Relaxed structures: monolayer α-In2Se3 (octahedral In down) on Ca2N

The learned potential PET-MAD placed the sheet on the contact. DFT then relaxed the sheet and the contact's outer planes.

The sheet on a slab of the contact (Ca36In14N18Se21), relaxed in r2SCAN+rVV10:
89
Lattice="-2.0139 10.4646 0 -8.0557 -6.9764 0 0 0 32.224" pbc="T T F"
Ca -5.37 -4.651 7.034
Ca -2.685 -2.326 7.034
Ca -6.042 -1.163 7.034
Ca 0 0 7.034
Ca -3.357 1.163 7.034
Ca -6.713 2.326 7.034
Ca -0.671 3.488 7.034
Ca -4.028 4.651 7.034
Ca -1.343 6.976 7.034
N -6.713 -3.101 8.23
N -4.028 -0.775 8.23
N -7.384 0.388 8.23
N -1.343 1.55 8.23
N -4.699 2.713 8.23
N -8.056 3.876 8.23
N -2.014 5.038 8.23
N -5.37 6.201 8.23
N -2.685 8.527 8.23
Ca -7.384 -5.038 9.542
Ca -4.699 -2.713 9.542
Ca -8.056 -1.55 9.542
Ca -2.014 -0.388 9.542
Ca -5.37 0.775 9.542
Ca -8.727 1.938 9.542
Ca -2.685 3.101 9.542
Ca -6.042 4.263 9.542
Ca -3.357 6.589 9.542
Ca -1.352 1.603 13.349
Ca -1.998 5.168 13.344
Ca -6.692 -3.022 13.399
Ca -4.065 -0.695 13.413
Ca -4.759 2.821 13.364
Ca -5.385 6.328 13.411
Ca -2.686 8.625 13.446
Ca -7.393 0.498 13.452
Ca -8.073 3.956 13.453
N -2.703 3.203 14.544
N -7.403 -4.976 14.631
N -4.71 -2.621 14.635
N -8.046 -1.478 14.626
N -2.057 -0.291 14.633
N -5.406 0.887 14.648
N -6.045 4.385 14.646
N -3.338 6.703 14.63
N -8.739 2.034 14.727
Ca -3.413 1.304 15.793
Ca -0.695 3.536 15.757
Ca -3.989 4.776 15.783
Ca -9.344 0.061 15.945
Ca -5.383 -4.566 15.953
Ca -2.695 -2.218 15.961
Ca -6.053 -1.087 15.953
Ca -0.078 0.067 15.954
Ca -6.725 2.487 15.987
Se -4.683 -2.714 18.299
Se -6.735 0.694 18.316
Se -8.611 4.265 18.309
Se -2.74 7.791 18.331
Se -8.729 -2.63 18.432
Se -2.558 0.708 18.405
Se -4.757 4.146 18.408
In -6.696 -1.568 19.941
In -2.676 -1.566 19.949
In -8.716 1.923 19.889
In -4.663 1.868 19.918
In -0.619 1.952 19.914
In -6.683 5.411 19.931
In -2.714 5.414 19.919
Se -6.67 -3.893 21.52
Se -8.72 -0.389 21.538
Se -4.691 -0.423 21.522
Se -0.638 -0.403 21.533
Se -6.699 3.065 21.533
Se -2.67 3.078 21.546
Se -4.696 6.585 21.518
In -8.727 -2.716 23.458
In -4.683 -2.734 23.455
In -6.719 0.765 23.465
In -2.646 0.772 23.46
In -8.699 4.232 23.473
In -4.679 4.212 23.455
In -2.653 7.751 23.463
Se -6.701 -1.567 24.732
Se -2.665 -1.56 24.729
Se -4.682 1.898 24.744
Se -0.636 1.935 24.743
Se -6.682 5.402 24.735
Se -2.685 5.416 24.735
Se -8.711 1.923 24.778

The sheet on a slab of the contact (Ca64In26N32Se39), relaxed in r2SCAN+rVV10:
161
Lattice="-4.0278 13.9528 0 -10.0696 -10.4646 0 0 0 32.1745" pbc="T T F"
Ca -7.552 -7.848 7.055
Ca -5.035 -5.232 7.055
Ca -8.559 -4.36 7.055
Ca -2.517 -2.616 7.055
Ca -6.042 -1.744 7.055
Ca -9.566 -0.872 7.055
Ca 0 0 7.055
Ca -3.524 0.872 7.055
Ca -7.049 1.744 7.055
Ca -10.573 2.616 7.055
Ca -1.007 3.488 7.055
Ca -4.531 4.36 7.055
Ca -8.056 5.232 7.055
Ca -2.014 6.976 7.055
Ca -5.538 7.848 7.055
Ca -3.021 10.465 7.055
N -9.063 -6.395 8.214
N -6.545 -3.779 8.214
N -10.07 -2.907 8.214
N -4.028 -1.163 8.214
N -7.552 -0.291 8.214
N -11.076 0.581 8.214
N -1.51 1.453 8.214
N -5.035 2.325 8.214
N -8.559 3.198 8.214
N -12.084 4.07 8.214
N -2.517 4.942 8.214
N -6.042 5.814 8.214
N -9.566 6.686 8.214
N -3.524 8.43 8.214
N -7.049 9.302 8.214
N -4.531 11.918 8.214
Ca -9.566 -8.43 9.532
Ca -7.049 -5.814 9.532
Ca -10.573 -4.942 9.532
Ca -4.531 -3.197 9.532
Ca -8.056 -2.325 9.532
Ca -11.58 -1.453 9.532
Ca -2.014 -0.581 9.532
Ca -5.538 0.291 9.532
Ca -9.063 1.163 9.532
Ca -12.587 2.035 9.532
Ca -3.021 2.907 9.532
Ca -6.545 3.779 9.532
Ca -10.07 4.651 9.532
Ca -4.028 6.395 9.532
Ca -7.552 7.267 9.532
Ca -5.035 9.883 9.532
Ca -2.637 4.811 13.232
Ca -5.247 2.2 13.31
Ca -6.225 5.77 13.279
Ca -3.607 8.388 13.32
Ca -9.179 -6.556 13.387
Ca -6.675 -3.885 13.45
Ca -10.138 -3.017 13.361
Ca -4.201 -1.285 13.433
Ca -7.709 -0.386 13.444
Ca -1.669 1.271 13.381
Ca -8.764 3.137 13.445
Ca -9.738 6.616 13.444
Ca -7.186 9.256 13.397
Ca -11.18 0.513 13.49
Ca -12.236 3.941 13.52
Ca -4.642 11.819 13.475
N -10.712 -5.104 14.513
N -3.217 2.787 14.491
N -6.715 3.744 14.54
N -4.137 6.307 14.454
N -9.756 -8.572 14.644
N -7.204 -5.921 14.631
N -4.671 -3.295 14.621
N -8.184 -2.447 14.613
N -11.66 -1.585 14.594
N -2.195 -0.703 14.64
N -5.719 0.209 14.584
N -7.669 7.222 14.564
N -5.127 9.784 14.6
N -9.193 1.087 14.681
N -12.716 1.917 14.729
N -10.222 4.596 14.694
Ca -4.685 4.301 15.612
Ca -1.233 3.328 15.732
Ca -2.123 6.809 15.672
Ca -5.584 7.764 15.732
Ca -3.768 0.804 15.814
Ca -8.164 5.244 15.847
Ca -5.123 -5.299 15.928
Ca -8.729 -4.562 15.871
Ca -2.638 -2.714 15.922
Ca -9.668 -1.03 15.917
Ca -7.231 1.749 15.863
Ca -3.062 10.312 15.929
Ca -7.74 -7.965 15.955
Ca -6.22 -1.836 15.955
Ca -0.214 -0.141 15.984
Ca -10.7 2.558 16.044
Se -4.548 -3.068 18.24
Se -10.687 0.466 18.249
Se -12.502 3.984 18.235
Se -6.542 -6.519 18.273
Se -10.464 -6.365 18.311
Se -8.571 -2.898 18.26
Se -6.43 0.367 18.267
Se -2.353 0.497 18.292
Se -8.554 3.749 18.252
Se -6.688 7.327 18.305
Se -2.643 7.543 18.337
Se -4.633 10.991 18.263
Se -4.465 3.886 18.376
In -10.498 -8.753 19.84
In -10.635 -1.844 19.849
In -8.541 1.528 19.837
In -12.632 1.644 19.839
In -6.537 5.024 19.842
In -10.521 5.087 19.839
In -2.507 5.161 19.843
In -4.644 8.605 19.846
In -8.518 -5.28 19.866
In -6.528 -1.88 19.862
In -2.537 -1.835 19.856
In -4.459 1.594 19.859
In -8.579 8.579 19.866
Se -6.53 -4.177 21.45
Se -8.577 -0.729 21.444
Se -4.515 -0.704 21.449
Se -10.57 2.749 21.443
Se -8.503 -7.653 21.454
Se -10.576 -4.151 21.466
Se -12.654 -0.67 21.459
Se -6.535 2.717 21.459
Se -2.466 2.81 21.477
Se -8.548 6.222 21.461
Se -4.555 6.271 21.477
Se -6.586 9.778 21.452
Se -4.512 13.302 21.453
In -10.575 -6.514 23.394
In -6.549 -6.547 23.39
In -8.583 -3.014 23.39
In -4.518 -3.03 23.394
In -10.591 0.477 23.379
In -6.541 0.48 23.389
In -2.48 0.485 23.381
In -12.586 3.941 23.392
In -8.557 3.932 23.388
In -4.518 3.953 23.393
In -6.537 7.406 23.395
In -2.536 7.439 23.392
In -4.514 10.923 23.395
Se -8.556 -5.347 24.661
Se -6.546 -1.858 24.651
Se -2.499 -1.852 24.658
Se -10.596 -1.844 24.668
Se -12.588 1.629 24.692
Se -8.567 1.614 24.674
Se -4.508 1.623 24.665
Se -0.477 1.634 24.692
Se -10.57 5.086 24.679
Se -6.546 5.084 24.683
Se -2.512 5.121 24.684
Se -8.561 8.581 24.656
Se -4.545 8.6 24.682
